Relaxed structures from a DFT study of these cases:
- HfCl4 adsorbed on a full inhibitor layer of butylphosphonic acid (bound by BuPO3H2 → PC4H10O3* + ½ H2; 5.4 per nm²) on bare Cu(111)
- the reaction [C4H10O3P]* + HfCl4 → Cl* + [C4H10O3P]HfCl3* at a full inhibitor layer of butylphosphonic acid (bound by BuPO3H2 → PC4H10O3* + ½ H2; 5.4 per nm²) on bare Cu(111)
- the reaction HfCl4 → HfCl3* + Cl* at a full inhibitor layer of butylphosphonic acid (bound by BuPO3H2 → PC4H10O3* + ½ H2; 5.4 per nm²) on bare Cu(111)
- HfCl4 adsorbed on a full inhibitor layer of butylphosphonic acid (bound by BuPO3H2 → PC4H10O3* + ½ H2; 5.4 per nm²), less one molecule per cell, on bare Cu(111)
- the reaction HfCl4 → HfCl3* + Cl* at a full inhibitor layer of butylphosphonic acid (bound by BuPO3H2 → PC4H10O3* + ½ H2; 5.4 per nm²), less one molecule per cell, on bare Cu(111)

They can include metastable forms and reference structures, such as a clean host or a free molecule. Learned potentials proposed many of the starting structures, and made any amorphous part.

A slab (C28Cu108H70O21P7), relaxed in r2SCAN+rVV10 with the first 54 atoms held:
234
Lattice="13.0813 0 0 -6.5407 11.3288 0 0 0 27.5" pbc="T T F"
Cu 2.907 0 6
Cu 7.267 0 6
Cu 11.628 0 6
Cu 0.727 1.259 6
Cu 5.087 1.259 6
Cu 9.448 1.259 6
Cu -1.454 2.518 6
Cu 2.907 2.518 6
Cu 7.267 2.518 6
Cu 0.727 3.776 6
Cu 5.087 3.776 6
Cu 9.448 3.776 6
Cu -1.454 5.035 6
Cu 2.907 5.035 6
Cu 7.267 5.035 6
Cu -3.634 6.294 6
Cu 0.727 6.294 6
Cu 5.087 6.294 6
Cu -1.454 7.553 6
Cu 2.907 7.553 6
Cu 7.267 7.553 6
Cu -3.634 8.811 6
Cu 0.727 8.811 6
Cu 5.087 8.811 6
Cu -5.814 10.07 6
Cu -1.453 10.07 6
Cu 2.907 10.07 6
Cu 1.454 0 8.055
Cu 5.814 0 8.055
Cu 10.174 0 8.055
Cu -0.727 1.259 8.055
Cu 3.634 1.259 8.055
Cu 7.994 1.259 8.055
Cu 1.454 2.518 8.055
Cu 5.814 2.518 8.055
Cu 10.174 2.518 8.055
Cu -0.727 3.776 8.055
Cu 3.634 3.776 8.055
Cu 7.994 3.776 8.055
Cu -2.907 5.035 8.055
Cu 1.454 5.035 8.055
Cu 5.814 5.035 8.055
Cu -0.727 6.294 8.055
Cu 3.634 6.294 8.055
Cu 7.994 6.294 8.055
Cu -2.907 7.553 8.055
Cu 1.454 7.553 8.055
Cu 5.814 7.553 8.055
Cu -5.087 8.811 8.055
Cu -0.727 8.811 8.055
Cu 3.634 8.811 8.055
Cu -2.907 10.07 8.055
Cu 1.454 10.07 8.055
Cu 5.814 10.07 8.055
Cu 2.169 1.247 10.115
Cu 6.541 1.238 10.08
Cu 10.887 1.243 10.097
Cu -0.017 2.507 10.069
Cu 4.346 2.516 10.077
Cu 8.734 2.497 10.124
Cu 2.183 3.75 10.087
Cu 6.547 3.77 10.094
Cu -0.009 5.042 10.122
Cu 4.37 5.021 10.109
Cu 8.727 5.004 10.106
Cu 2.169 6.3 10.1
Cu 6.523 6.269 10.097
Cu -0.025 7.52 10.129
Cu 4.363 7.522 10.119
Cu 8.717 7.524 10.092
Cu -2.186 8.768 10.085
Cu 2.191 8.81 10.111
Cu 6.511 8.804 10.125
Cu -4.391 10.049 10.095
Cu -0.018 10.059 10.092
Cu 4.346 10.061 10.133
Cu -2.205 11.307 10.061
Cu 2.157 11.311 10.116
Cu 6.536 11.303 10.095
Cu 10.893 3.786 10.154
Cu -2.18 6.272 10.182
Cu 5.062 1.231 12.023
Cu 0.737 1.267 12.085
Cu 7.262 2.479 12.081
Cu 11.627 2.511 12.098
Cu 5.102 3.748 12.109
Cu 0.749 3.753 12.061
Cu 2.91 5.004 12.061
Cu 7.261 5.01 12.105
Cu 9.454 6.26 12.146
Cu 7.23 7.537 12.074
Cu 2.902 7.561 12.135
Cu -3.689 8.753 12.071
Cu 0.719 8.805 12.071
Cu -1.467 10.05 12.052
Cu -3.666 11.327 12.093
Cu 5.09 11.321 12.103
Cu 9.44 1.223 12.151
Cu 2.896 2.506 12.179
Cu 9.45 3.698 12.215
Cu 5.076 6.239 12.193
Cu 0.788 6.296 12.182
Cu -1.441 7.527 12.235
Cu 5.06 8.795 12.171
Cu 7.244 10.018 12.188
Cu 2.864 10.07 12.182
Cu 0.638 11.307 12.167
Cu -1.412 4.986 12.259
O -2.889 9.933 13.627
O -0.392 1.082 13.782
O 8.171 5.956 13.792
O 9.493 0.041 13.929
O 5.618 3.015 13.964
O 4.123 8.499 14.004
O 3.269 2.015 14.165
O 1.127 6.305 14.158
O -1.706 7.785 14.228
O 0.435 11.314 14.23
O 8.988 3.623 14.268
O -1.032 4.897 14.303
O 5.01 6.134 14.282
O 6.997 10.079 14.25
P 0.197 0.14 14.841
P -2.313 9.057 14.775
P 8.331 0.188 14.919
H 2.159 1.225 14.906
P 4.407 2.778 14.85
H 4.312 4.988 14.87
P 8.696 4.999 14.879
P 0.286 5.322 14.95
H -2.25 5.366 15.029
P 4.765 7.493 14.955
H 6.487 8.847 15.013
H -0.601 10.426 14.989
H 8.647 2.373 15.055
O 1.095 3.975 15.179
H 2.07 4.104 15.202
O 3.818 4.183 15.303
O 1.501 0.719 15.48
H -4.352 8.142 15.484
O 6.109 8.062 15.536
O 8.41 1.572 15.64
O -3.104 5.576 15.551
O -1.261 9.917 15.564
H 1.61 9.367 15.838
H 6.658 4.377 15.862
H 4.731 10.85 15.859
H 11.248 1.981 15.959
H 2.841 6.679 15.972
C -3.621 8.8 15.963
H 4.934 0.853 16.052
H -4.097 9.781 16.069
C 12.156 0.052 16.223
C 7.533 4.917 16.233
C 4.854 1.905 16.343
C 1.908 10.334 16.261
H 7.214 5.948 16.421
H -0.723 6.859 16.411
C 3.71 7.208 16.376
H 2.962 10.252 16.537
H 5.857 2.223 16.642
C -0.026 6.031 16.572
C 11.802 1.451 16.741
H 3.351 8.179 16.721
H -0.356 2.017 16.901
H 0.92 6.48 16.892
H 6.091 10.76 16.989
H 2.829 1.887 17.113
H 4.852 5.55 17.188
H -2.845 7.234 17.218
H 0.03 10.827 17.225
H 8.447 3.256 17.274
H -1.503 4.658 17.343
C -3.215 8.255 17.33
C 3.844 2.061 17.482
C 8.111 4.273 17.495
C 4.336 6.445 17.544
C 1.074 10.667 17.501
C -0.532 5.068 17.643
H 0.153 4.217 17.725
H -2.397 8.855 17.747
H 8.998 4.833 17.811
H 7.844 7.732 17.836
H 7.97 0.276 17.94
H 10.071 0.861 17.881
H 3.865 3.092 17.854
C 10.99 1.436 18.033
H 5.094 7.076 18.021
H 2.597 5.315 18.092
H 0.816 8.613 18.065
H 4.139 0.07 18.212
H 10.669 2.461 18.244
H 6.19 3.735 18.295
C -4.397 8.263 18.297
H -4.735 9.298 18.439
C 1.145 9.548 18.533
C 4.131 1.089 18.619
C 7.107 4.229 18.639
C 3.275 6.038 18.564
H 2.664 6.914 18.812
H 2.192 9.395 18.828
H 6.817 5.25 18.91
H -1.302 6.631 18.905
H 5.142 1.269 19.007
C -0.659 5.75 19.001
H 5.486 11.173 19.109
C 11.754 0.895 19.234
H 0.325 6.124 19.308
H 2.107 0.963 19.37
H -0.403 1.458 19.389
H -3.771 6.59 19.527
H -0.759 9.926 19.494
H 7.936 2.475 19.604
H 4.435 4.544 19.634
C -4.06 7.638 19.643
C 3.11 1.188 19.742
H -2.198 4.44 19.78
C 3.851 5.443 19.841
C 0.295 9.825 19.765
C 7.65 3.5 19.86
H 11.162 0.971 20.148
C -1.213 4.818 20.069
H -3.225 8.157 20.121
H 3.087 2.196 20.165
H -0.562 3.952 20.211
H 8.538 4.001 20.253
H 4.512 6.155 20.343
H 8.171 7.674 20.328
H 0.6 10.755 20.253
H 3.059 5.171 20.543
H 0.376 9.02 20.498
H 3.331 0.49 20.552
H 6.911 3.453 20.663
H -1.319 5.322 21.032

A slab (C28Cu108H70O21P7), relaxed in r2SCAN+rVV10 with the first 54 atoms held:
234
Lattice="13.0813 0 0 -6.5407 11.3288 0 0 0 27.5" pbc="T T F"
Cu 2.907 0 6
Cu 7.267 0 6
Cu 11.628 0 6
Cu 0.727 1.259 6
Cu 5.087 1.259 6
Cu 9.448 1.259 6
Cu -1.454 2.518 6
Cu 2.907 2.518 6
Cu 7.267 2.518 6
Cu 0.727 3.776 6
Cu 5.087 3.776 6
Cu 9.448 3.776 6
Cu -1.454 5.035 6
Cu 2.907 5.035 6
Cu 7.267 5.035 6
Cu -3.634 6.294 6
Cu 0.727 6.294 6
Cu 5.087 6.294 6
Cu -1.454 7.553 6
Cu 2.907 7.553 6
Cu 7.267 7.553 6
Cu -3.634 8.811 6
Cu 0.727 8.811 6
Cu 5.087 8.811 6
Cu -5.814 10.07 6
Cu -1.453 10.07 6
Cu 2.907 10.07 6
Cu 1.454 0 8.055
Cu 5.814 0 8.055
Cu 10.174 0 8.055
Cu -0.727 1.259 8.055
Cu 3.634 1.259 8.055
Cu 7.994 1.259 8.055
Cu 1.454 2.518 8.055
Cu 5.814 2.518 8.055
Cu 10.174 2.518 8.055
Cu -0.727 3.776 8.055
Cu 3.634 3.776 8.055
Cu 7.994 3.776 8.055
Cu -2.907 5.035 8.055
Cu 1.454 5.035 8.055
Cu 5.814 5.035 8.055
Cu -0.727 6.294 8.055
Cu 3.634 6.294 8.055
Cu 7.994 6.294 8.055
Cu -2.907 7.553 8.055
Cu 1.454 7.553 8.055
Cu 5.814 7.553 8.055
Cu -5.087 8.811 8.055
Cu -0.727 8.811 8.055
Cu 3.634 8.811 8.055
Cu -2.907 10.07 8.055
Cu 1.454 10.07 8.055
Cu 5.814 10.07 8.055
Cu 4.346 0.004 10.087
Cu 2.183 1.244 10.141
Cu 6.537 1.236 10.095
Cu 10.904 1.229 10.094
Cu 0.003 2.515 10.092
Cu 4.339 2.512 10.081
Cu 8.729 2.485 10.121
Cu 2.161 3.755 10.142
Cu 6.544 3.764 10.094
Cu 10.892 3.759 10.101
Cu 0.009 5.031 10.113
Cu 4.347 5.028 10.115
Cu 8.719 4.991 10.095
Cu -2.191 6.287 10.118
Cu 2.155 6.29 10.106
Cu 6.522 6.261 10.099
Cu -0.03 7.534 10.107
Cu 4.371 7.528 10.124
Cu 8.706 7.52 10.066
Cu -2.186 8.799 10.078
Cu 2.19 8.811 10.099
Cu 6.512 8.814 10.131
Cu -4.379 10.056 10.109
Cu -0.018 10.068 10.095
Cu 4.36 10.058 10.143
Cu 2.16 11.306 10.105
Cu 6.544 11.305 10.102
Cu 5.065 1.246 12.077
Cu 9.457 1.206 12.121
Cu 0.766 1.256 12.097
Cu 7.296 2.493 12.094
Cu 11.624 2.504 12.078
Cu 5.078 3.776 12.073
Cu -1.473 5.018 12.094
Cu 2.887 5.044 12.119
Cu 7.27 4.995 12.128
Cu 9.434 6.246 12.087
Cu 7.242 7.533 12.055
Cu 2.887 7.55 12.102
Cu -3.671 8.741 12.052
Cu 0.719 8.821 12.068
Cu -1.466 10.069 12.071
Cu 5.126 11.302 12.131
Cu 2.896 2.517 12.206
Cu 9.481 3.677 12.187
Cu 0.696 3.774 12.178
Cu 5.083 6.24 12.2
Cu 0.713 6.354 12.166
Cu -1.478 7.557 12.177
Cu 5.067 8.78 12.209
Cu 2.888 10.035 12.16
Cu 7.295 10 12.21
Cu -3.638 11.294 12.155
Cu 0.678 11.303 12.167
O 5.641 2.438 13.714
O -0.411 0.966 13.768
O 8.314 5.832 13.812
O 9.668 0.011 13.862
O -2.524 10.471 13.896
O 0.117 3.983 14.098
O 0.491 6.538 14.142
O -2.355 7.946 14.057
O 4.467 8.575 14.148
O 5.262 6.156 14.244
O 0.628 11.235 14.237
O 9.358 3.561 14.276
O -5.739 10.142 14.295
O 3.224 2.536 14.434
H 2.589 4.025 14.737
H -2.49 6.578 14.734
O 2.327 4.983 14.797
P 9.096 4.968 14.81
P 0.742 5.19 14.786
P -2.219 9.281 14.806
P 0.299 0.147 14.855
P 8.537 0.124 14.891
P 4.688 2.649 14.899
H -0.218 10.138 14.892
H 2.097 1.504 14.989
H 8.912 2.299 15.05
H 5.05 4.873 14.971
P 5.122 7.491 14.988
H 6.86 8.804 14.986
O -2.612 5.656 15.134
O -0.773 9.442 15.385
O 1.455 0.962 15.529
O 6.543 7.981 15.476
O 8.616 1.51 15.618
O 4.958 4.035 15.56
H 4.905 0.505 15.828
H 1.904 9.28 15.762
H 5.017 10.432 15.81
H -4.25 8.829 15.892
C 5.033 1.513 16.229
H 7.305 4.276 16.17
H 3.334 6.565 16.162
C -3.291 9.219 16.24
C 2.172 10.247 16.203
C 5.713 11.177 16.207
H 11.684 0.77 16.369
C 8.215 4.856 16.36
H 6.097 1.633 16.46
C 0.255 5.269 16.513
H -0.744 5.707 16.542
C 4.178 7.183 16.482
H 3.229 10.2 16.464
H 7.896 5.871 16.621
H -3.472 10.25 16.567
H -0.448 3.254 16.724
H 3.769 8.137 16.819
H 0.94 5.976 16.995
H -2.54 7.348 17.025
H 9.467 3.273 17.143
H 1.247 3.439 17.12
H 3.112 1.565 17.215
C 0.266 3.919 17.223
H 0.301 10.72 17.193
H 5.488 5.635 17.251
H 6.992 9.816 17.295
C -2.747 8.362 17.384
C 4.164 1.732 17.469
C 9.044 4.224 17.479
C 1.343 10.527 17.459
C 6.374 10.697 17.498
C 4.935 6.501 17.623
H 9.892 4.876 17.714
H -1.789 8.767 17.728
H 4.247 2.772 17.803
H 0.508 0.147 17.869
H 8.26 0.105 17.946
H 0.991 8.465 17.929
H 5.677 7.194 18.037
H 8.408 7.862 18.193
H 4.726 9.523 18.214
H -1.972 11.095 18.234
H 3.253 5.347 18.278
C 1.396 9.352 18.43
H 7.353 3.354 18.469
C -3.728 8.292 18.549
C 4.563 0.798 18.605
C 5.353 10.346 18.574
C -0.086 4.049 18.7
C 8.214 3.98 18.733
C 3.982 6.038 18.72
H 2.442 9.124 18.663
H 4.679 11.198 18.73
H -1.038 4.584 18.794
H 5.595 1.013 18.907
H -0.948 2.077 18.92
H -3.965 9.309 18.883
H 7.802 4.932 19.088
H 3.406 6.895 19.088
H 0.664 4.674 19.198
H 0.765 2.161 19.332
C -0.184 2.698 19.394
H -2.96 6.454 19.406
H 2.614 0.619 19.53
H 9.411 2.348 19.506
H 5.236 4.469 19.533
H -0.423 9.803 19.524
C -3.191 7.476 19.717
C 0.635 9.614 19.722
C 3.633 0.903 19.805
C 9.018 3.312 19.84
H 6.651 9.078 19.757
C 4.7 5.358 19.876
C 6.005 9.949 19.891
H 9.871 3.929 20.134
H -2.27 7.916 20.109
H 3.6 1.926 20.188
H 1.034 10.489 20.241
H 5.435 6.029 20.33
H 6.623 10.763 20.281
H -0.444 2.799 20.45
H 0.699 8.763 20.403
H -3.911 7.421 20.535
H 3.952 0.249 20.62
H 5.26 9.701 20.649
H 8.411 3.137 20.73
H 4.003 5.049 20.657

A slab (C28Cl4Cu108H70HfO21P7), relaxed in r2SCAN+rVV10 with the first 54 atoms held:
239
Lattice="13.0813 0 0 -6.5407 11.3288 0 0 0 32.5" pbc="T T F"
Cu 2.907 0 6
Cu 7.267 0 6
Cu 11.628 0 6
Cu 0.727 1.259 6
Cu 5.087 1.259 6
Cu 9.448 1.259 6
Cu -1.454 2.518 6
Cu 2.907 2.518 6
Cu 7.267 2.518 6
Cu 0.727 3.776 6
Cu 5.087 3.776 6
Cu 9.448 3.776 6
Cu -1.454 5.035 6
Cu 2.907 5.035 6
Cu 7.267 5.035 6
Cu -3.634 6.294 6
Cu 0.727 6.294 6
Cu 5.087 6.294 6
Cu -1.454 7.553 6
Cu 2.907 7.553 6
Cu 7.267 7.553 6
Cu -3.634 8.811 6
Cu 0.727 8.811 6
Cu 5.087 8.811 6
Cu -5.814 10.07 6
Cu -1.453 10.07 6
Cu 2.907 10.07 6
Cu 1.454 0 8.056
Cu 5.814 0 8.056
Cu 10.174 0 8.056
Cu -0.727 1.259 8.056
Cu 3.634 1.259 8.056
Cu 7.994 1.259 8.056
Cu 1.454 2.518 8.056
Cu 5.814 2.518 8.056
Cu 10.174 2.518 8.056
Cu -0.727 3.776 8.056
Cu 3.634 3.776 8.056
Cu 7.994 3.776 8.056
Cu -2.907 5.035 8.056
Cu 1.454 5.035 8.056
Cu 5.814 5.035 8.056
Cu -0.727 6.294 8.056
Cu 3.634 6.294 8.056
Cu 7.994 6.294 8.056
Cu -2.907 7.553 8.056
Cu 1.454 7.553 8.056
Cu 5.814 7.553 8.056
Cu -5.087 8.811 8.056
Cu -0.727 8.811 8.056
Cu 3.634 8.811 8.056
Cu -2.907 10.07 8.056
Cu 1.454 10.07 8.056
Cu 5.814 10.07 8.056
Cu 6.537 1.23 10.081
Cu 10.91 1.233 10.116
Cu 2.165 1.267 10.081
Cu -0.018 2.51 10.143
Cu 4.341 2.52 10.12
Cu 8.723 2.496 10.07
Cu 2.163 3.769 10.149
Cu 6.526 3.77 10.13
Cu 10.901 3.757 10.099
Cu -0.002 5.017 10.084
Cu 4.351 4.998 10.121
Cu 8.702 5.02 10.1
Cu -2.191 6.288 10.076
Cu 2.186 6.284 10.133
Cu 6.551 6.259 10.126
Cu 4.338 7.52 10.095
Cu -0.011 7.554 10.084
Cu 8.703 7.551 10.135
Cu -2.191 8.798 10.129
Cu 2.173 8.779 10.114
Cu 6.543 8.775 10.108
Cu -4.373 10.045 10.077
Cu -0.004 10.056 10.089
Cu 4.361 10.063 10.095
Cu -2.186 11.305 10.087
Cu 2.164 11.305 10.106
Cu 6.525 11.312 10.101
Cu 2.938 0.002 12.023
Cu 5.104 1.24 12.072
Cu 9.416 1.235 12.116
Cu 0.695 1.253 12.105
Cu 7.281 2.453 12.081
Cu 9.42 3.732 12.079
Cu -1.53 4.998 12.069
Cu 0.729 6.312 12.061
Cu 5.094 6.263 12.087
Cu 9.438 6.267 12.095
Cu -1.462 7.546 12.122
Cu 0.727 8.797 12.127
Cu 5.071 8.772 12.067
Cu 7.225 9.989 12.086
Cu -1.464 10.071 12.144
Cu 2.907 10.072 12.092
Cu 7.284 0.005 12.18
Cu 2.899 2.481 12.167
Cu 11.576 2.494 12.172
Cu 5.14 3.742 12.207
Cu 0.697 3.768 12.171
Cu 7.306 4.948 12.227
Cu 2.908 5.065 12.154
Cu 7.236 7.505 12.202
Cu 2.922 7.577 12.234
Cu -3.61 8.774 12.173
Cu 5.064 11.268 12.196
O -4.979 11.036 13.584
O -0.889 6.124 13.667
Cl -0.001 10.039 14.023
O 10.97 2.39 14.082
O 3.006 5.079 14.149
O 3.012 8.11 14.143
O 2.898 2.497 14.191
O 0.374 4.004 14.15
O 6.981 7.233 14.151
O -3.472 9.105 14.212
O 5.12 11.289 14.218
O 5.077 3.768 14.309
O 7.776 4.799 14.3
P 3.575 3.77 14.717
H -3.551 7.622 14.681
P -4.123 10.393 14.704
H 3.316 1.033 14.815
H 0.293 2.636 14.835
H 5.649 2.715 14.792
P -0.162 5.305 14.755
H 1.895 5.81 14.847
O -3.692 6.625 14.753
P 11.654 1.325 14.929
P 7.861 6.219 14.863
H 4.83 10.088 15.018
O 3.536 0.092 15.08
H 8.146 3.502 15.107
O 0.064 1.735 15.229
O 6.029 1.782 15.24
O 1.041 6.137 15.301
P 3.36 8.492 15.558
O 4.688 9.299 15.649
O 8.376 2.68 15.656
H -1.954 4.2 15.768
H 7.141 9.43 15.856
C -1.24 4.95 16.127
H 4.35 6.429 16.133
C -5.127 10.108 16.14
P 7.18 1.869 16.24
O 2.212 9.292 16.218
H -1.808 5.856 16.332
H 9.945 0.591 16.363
H -5.578 11.079 16.368
O 7.69 0.461 16.54
C 10.86 1.166 16.525
C 3.386 3.821 16.509
C 7.402 6.263 16.6
H 2.608 4.566 16.696
H 6.459 5.708 16.679
C 3.693 7.128 16.657
Cl -0.923 8.2 16.71
H 2.056 2.161 16.849
H 10.535 2.176 16.793
H 2.735 6.632 16.821
H 7.148 7.309 16.8
H 4.308 4.241 16.924
H 3.742 1.748 17.084
H -3.914 8.604 17.12
C 3.005 2.54 17.245
H -0.004 3.519 17.194
Hf 0.588 9.941 17.209
C -4.313 9.602 17.33
C -0.483 4.488 17.375
H 8.725 4.745 17.418
H 5.414 10.857 17.419
H -3.439 10.242 17.471
H 6.61 3.721 17.595
H 0.316 5.205 17.594
C 8.42 5.776 17.63
H 9.328 6.383 17.555
C 11.677 0.557 17.664
H -0.473 1.12 17.796
C 6.667 2.643 17.774
H 5.334 7.84 17.866
H 5.659 2.283 17.979
C 4.28 7.587 17.996
H 10.833 3.739 18.35
H 3.784 8.506 18.32
Cl -1.212 11.096 18.37
H 7.103 8.902 18.508
C -1.407 4.404 18.581
C -5.125 9.583 18.617
C 2.865 2.837 18.736
H -1.84 5.394 18.747
H 9.916 0.065 18.782
H 4.666 5.63 18.821
H -5.562 10.571 18.775
H 7.857 1.252 18.907
H 8.521 2.868 18.871
H 2.189 3.692 18.864
C 10.873 0.564 18.961
C 7.583 2.309 18.954
C 7.836 5.89 19.036
H 3.835 3.161 19.133
H 6.94 5.264 19.101
C 4.121 6.542 19.093
H 1.367 1.346 19.172
H 10.632 1.598 19.232
H 3.064 6.255 19.158
H 7.485 6.915 19.177
Cl 1.523 9.366 19.294
H 3.022 0.798 19.438
C 2.351 1.652 19.535
H -3.753 8.258 19.646
H -0.279 2.932 19.708
C -0.705 3.929 19.843
C -4.282 9.197 19.823
H 5.249 10.162 19.889
H -3.521 9.953 20.022
H 9.16 4.509 20.071
H 0.109 4.606 20.115
C 5.038 11.208 20.122
C 8.791 5.531 20.164
H -3.423 6.192 20.178
H 5.988 1.999 20.341
C 6.935 2.549 20.313
H 12.529 0.366 20.359
H 6.69 3.608 20.441
C 4.592 7.05 20.448
H 5.639 7.365 20.411
H 2.254 1.892 20.595
H -1.394 3.884 20.689
H -4.891 9.078 20.722
H 3.999 7.913 20.759
H 4.42 11.229 21.022
H 8.295 5.617 21.133
H 4.501 6.283 21.219
H 8.034 1.002 21.347
C 7.835 2.072 21.445
H 8.797 2.591 21.432
H 7.378 2.242 22.421

A slab (C28Cl4Cu108H70HfO21P7), relaxed in r2SCAN+rVV10 with the first 54 atoms held:
239
Lattice="13.0813 0 0 -6.5407 11.3288 0 0 0 32.5" pbc="T T F"
Cu 2.907 0 6
Cu 7.267 0 6
Cu 11.628 0 6
Cu 0.727 1.259 6
Cu 5.087 1.259 6
Cu 9.448 1.259 6
Cu -1.454 2.518 6
Cu 2.907 2.518 6
Cu 7.267 2.518 6
Cu 0.727 3.776 6
Cu 5.087 3.776 6
Cu 9.448 3.776 6
Cu -1.454 5.035 6
Cu 2.907 5.035 6
Cu 7.267 5.035 6
Cu -3.634 6.294 6
Cu 0.727 6.294 6
Cu 5.087 6.294 6
Cu -1.454 7.553 6
Cu 2.907 7.553 6
Cu 7.267 7.553 6
Cu -3.634 8.811 6
Cu 0.727 8.811 6
Cu 5.087 8.811 6
Cu -5.814 10.07 6
Cu -1.453 10.07 6
Cu 2.907 10.07 6
Cu 1.454 0 8.056
Cu 5.814 0 8.056
Cu 10.174 0 8.056
Cu -0.727 1.259 8.056
Cu 3.634 1.259 8.056
Cu 7.994 1.259 8.056
Cu 1.454 2.518 8.056
Cu 5.814 2.518 8.056
Cu 10.174 2.518 8.056
Cu -0.727 3.776 8.056
Cu 3.634 3.776 8.056
Cu 7.994 3.776 8.056
Cu -2.907 5.035 8.056
Cu 1.454 5.035 8.056
Cu 5.814 5.035 8.056
Cu -0.727 6.294 8.056
Cu 3.634 6.294 8.056
Cu 7.994 6.294 8.056
Cu -2.907 7.553 8.056
Cu 1.454 7.553 8.056
Cu 5.814 7.553 8.056
Cu -5.087 8.811 8.056
Cu -0.727 8.811 8.056
Cu 3.634 8.811 8.056
Cu -2.907 10.07 8.056
Cu 1.454 10.07 8.056
Cu 5.814 10.07 8.056
Cu 8.727 0.005 10.128
Cu 2.168 1.222 10.108
Cu 6.544 1.235 10.085
Cu 10.874 1.227 10.111
Cu -0.011 2.489 10.086
Cu 4.367 2.497 10.098
Cu 2.152 3.755 10.088
Cu 6.515 3.774 10.132
Cu 10.876 3.769 10.096
Cu 0.008 5.027 10.112
Cu 4.351 5.018 10.113
Cu 8.701 4.998 10.097
Cu -2.189 6.276 10.065
Cu 2.164 6.293 10.112
Cu 6.53 6.278 10.107
Cu 0.025 7.529 10.132
Cu 4.35 7.533 10.083
Cu 8.712 7.56 10.074
Cu -2.193 8.798 10.079
Cu 2.184 8.799 10.108
Cu 6.532 8.801 10.118
Cu 0.008 10.049 10.091
Cu 4.343 10.046 10.118
Cu -4.371 10.064 10.143
Cu -2.192 11.318 10.11
Cu 6.523 11.304 10.122
Cu 8.736 2.51 10.155
Cu 11.577 2.494 12.048
Cu -3.596 6.293 12.007
Cu 0.724 1.229 12.118
Cu 5.115 1.23 12.104
Cu 2.896 2.518 12.062
Cu 7.255 2.533 12.087
Cu 0.689 3.717 12.122
Cu -1.46 5.022 12.08
Cu 2.86 5.01 12.072
Cu 5.078 6.264 12.135
Cu -1.428 7.501 12.073
Cu 2.891 7.525 12.129
Cu 7.269 7.532 12.096
Cu -3.595 8.786 12.132
Cu 5.074 8.781 12.115
Cu -1.42 10.013 12.075
Cu 2.89 10.064 12.142
Cu 0.726 11.318 12.11
Cu 5.005 11.328 12.131
Cu 2.926 0.022 12.174
Cu 5.038 3.791 12.202
Cu 7.246 4.999 12.167
Cu 0.707 8.757 12.16
Cu 7.26 10.011 12.171
Cu 9.378 1.297 12.305
Cu 9.468 3.776 12.27
Cu 0.725 6.264 12.274
O 8.276 6.181 13.694
O 4.358 7.486 13.766
O 5.705 1.227 14.021
O 3.061 0.038 14.147
O 0.081 3.632 14.063
O -3.386 8.797 14.118
Cl 1.621 9.822 14.121
O 4.929 11.217 14.087
O 4.447 3.457 14.17
O 1.28 5.853 14.183
O 7.143 10.049 14.194
O 0.576 1.195 14.279
H 0.207 2.133 14.409
O 9.75 4.261 14.378
O 8.696 1.681 14.5
H -2.778 7.539 14.603
H -1.022 11.022 14.608
O -1.38 10.1 14.725
P 6.305 11.227 14.719
P 9.281 5.654 14.751
O -2.523 6.571 14.807
H 6.651 8.781 14.819
P -2.968 10.107 14.798
P 5.362 2.452 14.876
H 7.512 2.628 14.906
H 2.974 3.766 14.886
H 10.811 3.117 15.017
P 0.901 4.598 14.953
O 6.715 3.184 15.208
P 4.777 7.638 15.239
O 6.3 7.963 15.323
O 10.995 2.247 15.461
O 2.186 3.854 15.488
H 5.17 5.366 15.598
P 9.577 1.589 15.731
O 3.967 8.731 15.935
H 3.527 1.736 16.129
H 3.569 5.842 16.146
O 9.84 0.155 16.189
C 4.625 6.129 16.161
H -0.608 5.785 16.307
C 8.478 5.816 16.343
H 7.947 6.771 16.28
C 4.584 1.87 16.378
C -0.069 4.844 16.444
H 7.698 5.05 16.391
H -0.816 4.045 16.451
H -4.369 9.348 16.516
C -3.468 9.969 16.523
C 6.299 11.118 16.517
H 5.011 0.878 16.551
H 6.903 10.239 16.75
Hf 2.433 9.761 16.786
H 5.282 10.869 16.808
H 8.856 3.498 16.926
Cl 0.972 7.888 16.854
H -3.761 10.962 16.874
H 1.226 1.324 17.01
H -2.106 8.383 17.094
H -0.443 1.818 17.225
C 8.937 2.444 17.17
H 7.928 2.076 17.346
C 0.243 0.977 17.351
C -2.402 9.378 17.442
H -1.496 9.977 17.372
Cl 0.553 11.14 17.466
C 4.748 2.701 17.645
H 4.166 3.623 17.561
H 10.062 4.938 17.559
C 9.388 5.799 17.573
C 5.157 6.28 17.605
H -3.043 6.677 17.553
H 1.559 5.523 17.684
H 5.723 7.212 17.709
H 5.797 2.991 17.773
C 0.712 4.841 17.756
H 5.873 5.478 17.797
H 1.126 3.844 17.935
H 10.36 1.259 18.314
C 9.817 2.204 18.409
H 10.582 2.986 18.475
H 3.326 7.011 18.472
H 3.557 5.287 18.64
H -0.688 6.19 18.642
H 3.264 1.557 18.693
C 4.08 6.247 18.679
C 0.297 0.564 18.822
H 7.887 4.936 18.843
H 4.907 0.994 18.927
C 4.293 1.898 18.86
C -0.17 5.267 18.92
C 8.571 5.793 18.86
H 7.93 6.682 18.88
C -2.848 9.326 18.898
Cl 3.412 9.734 18.941
H -3.668 8.608 19.018
H -5.46 11.136 18.951
H 12.437 0.065 19.078
H -0.953 4.516 19.078
H -3.259 10.303 19.178
H -1.222 8.039 19.548
H 8.287 1.331 19.622
H 1.47 2.235 19.579
C 9.017 2.142 19.708
H -0.273 2.458 19.697
C 0.528 1.721 19.781
H 8.444 3.065 19.842
C -1.691 8.985 19.829
H -0.914 9.75 19.771
H 3.732 3.558 20.147
H 10.035 4.834 20.138
C 9.429 5.742 20.115
H 1.326 6.309 20.076
C 4.666 6.462 20.066
H 5.137 7.445 20.137
C 4.379 2.677 20.163
C 0.612 5.492 20.205
H -2.971 6.593 20.164
H 5.401 3.021 20.341
H 5.425 5.707 20.292
H 1.173 4.598 20.492
H 10.477 0.974 20.793
H 0.554 1.377 20.817
H 3.898 6.405 20.839
C 9.914 1.903 20.914
H -2.018 8.905 20.868
H 4.083 2.061 21.014
H 10.636 2.714 21.043
H -0.048 5.753 21.035
H 8.813 5.752 21.017
H 9.334 1.823 21.835
